Relaxed surfaces of PtRhSbTe3 (P21)

Miller indices refer to the conventional cell with roughly a = 6.5 Å, b = 6.5 Å, c = 6.5 Å, beta = 90.1°. A slab's termination, or an adsorbate's site, needn't be the most stable one. Unless it was free, the lattice is the bulk crystal's, which may come from another functional.

A (001) slab (4 Pt, 4 Rh, 4 Sb and 12 Te atoms), relaxed in r2SCAN+rVV10:
24
Lattice="6.5001 0 0 0 6.5295 0 0 0 25.812" pbc="T T F"
Te 0.828 4.287 7.131
Te 2.266 0.965 7.186
Pt 6.405 0.069 8.147
Rh 3.061 3.308 8.17
Te 5.543 2.52 8.601
Sb 3.937 5.747 8.729
Sb 2.399 2.321 10.439
Te 0.855 5.608 10.505
Pt 6.481 3.154 11.264
Rh 3.202 6.459 11.261
Te 5.607 0.738 12.059
Te 4.005 4.027 12.092
Te 2.44 0.763 13.72
Te 0.838 4.002 13.753
Pt 6.465 6.419 14.548
Rh 3.243 3.194 14.551
Te 5.591 2.343 15.307
Sb 4.047 5.586 15.373
Sb 2.508 2.483 17.083
Te 0.902 5.784 17.211
Rh 3.384 0.043 17.642
Pt 0.04 3.333 17.665
Te 4.179 4.229 18.626
Te 5.617 1.023 18.681

A (010) slab (4 Pt, 4 Rh, 4 Sb and 12 Te atoms), relaxed in r2SCAN+rVV10 with the first 12 atoms held:
24
Lattice="6.5001 0 0 0.0183 6.524 0 0 0 25.8532" pbc="T T F"
Te 5.602 0.794 10.449
Sb 2.473 5.766 10.435
Rh 3.258 1.616 11.308
Pt 0.046 4.908 11.285
Te 4.058 4.056 12.142
Te 0.914 2.474 12.154
Sb 4.045 0.758 13.7
Te 0.916 5.73 13.714
Pt 6.472 1.616 14.549
Rh 3.261 4.908 14.573
Te 2.46 2.468 15.406
Te 5.604 4.05 15.418
Sb 4.306 0.75 7.145
Te 1.14 5.859 7.157
Pt 0.144 1.591 8.146
Rh 3.396 4.998 8.179
Te 5.818 4.123 8.601
Te 2.624 2.468 8.75
Sb 2.613 5.763 17.086
Te 5.81 0.859 17.243
Rh 3.375 1.719 17.701
Pt 0.182 4.879 17.712
Te 1.126 2.613 18.711
Te 4.26 4.08 18.717

A (100) slab (4 Pt, 4 Rh, 4 Sb and 12 Te atoms), relaxed in r2SCAN+rVV10 with the first 12 atoms held:
24
Lattice="6.5295 0 0 0 6.524 0 0 0 25.7942" pbc="T T F"
Te 0.861 2.458 10.31
Te 2.421 5.715 10.317
Pt 3.256 1.597 11.249
Pt 6.521 4.89 11.185
Te 5.685 0.773 12.117
Te 4.125 4.029 12.124
Sb 2.406 0.732 13.674
Te 0.849 4.031 13.67
Rh 0.015 1.589 14.464
Rh 3.28 4.881 14.47
Te 4.113 2.439 15.264
Sb 5.671 5.737 15.26
Sb 2.294 0.486 7.22
Te 0.871 3.837 7.177
Rh 0.056 1.481 8.147
Rh 3.213 4.743 8.157
Te 4.084 2.29 8.61
Sb 5.685 5.592 8.649
Te 0.792 2.203 17.012
Te 2.457 5.465 17.014
Pt 3.298 1.408 17.602
Pt 6.446 4.69 17.567
Te 5.506 0.435 18.691
Te 4.288 3.674 18.772

A (10-2) slab (8 Pt, 8 Rh, 8 Sb and 24 Te atoms), relaxed in r2SCAN+rVV10:
48
Lattice="6.5295 0 0 0 14.529 0 0 0 25.9586" pbc="T T F"
Te 6.052 1.249 8.121
Te 1.736 13.106 8.185
Pt 3.673 0.291 8.307
Te 4.328 4.733 8.303
Sb 4.976 12.366 8.28
Te 3.764 8.515 8.364
Rh 0.163 3.659 8.876
Te 1.06 6.09 8.86
Te 0.57 9.628 8.863
Rh 2.912 10.878 9.002
Sb 2.603 2.58 9.084
Pt 6.479 13.835 10.057
Pt 3.332 6.541 10.199
Te 4.017 14.278 11.036
Te 5.825 6.934 11.092
Sb 5.765 3.23 11.188
Te 4.181 10.53 11.157
Rh 0.032 9.406 11.486
Rh 3.364 2.254 11.597
Te 0.94 11.904 11.66
Te 0.949 1.091 11.879
Te 2.573 4.696 12.022
Sb 2.475 8.394 11.963
Pt 0.085 5.068 12.944
Pt 3.35 12.356 13.015
Te 5.837 12.728 13.937
Sb 5.739 9.03 13.996
Te 4.214 1.804 14.079
Te 4.205 5.52 14.298
Rh 0.099 0.641 14.362
Rh 3.297 8.018 14.473
Te 0.916 6.894 14.801
Sb 2.5 14.194 14.771
Te 0.752 3.146 14.922
Te 2.56 10.49 14.867
Pt 0.067 10.883 15.759
Pt 3.214 3.589 15.902
Sb 5.868 0.314 16.874
Rh 6.177 6.546 16.957
Te 3.834 7.796 17.096
Te 4.325 11.334 17.098
Rh 3.428 13.764 17.083
Te 0.5 8.909 17.594
Pt 0.408 2.604 17.651
Sb 1.711 5.057 17.678
Te 1.063 12.691 17.655
Te 2.787 1.646 17.837
Te 5 4.318 17.773
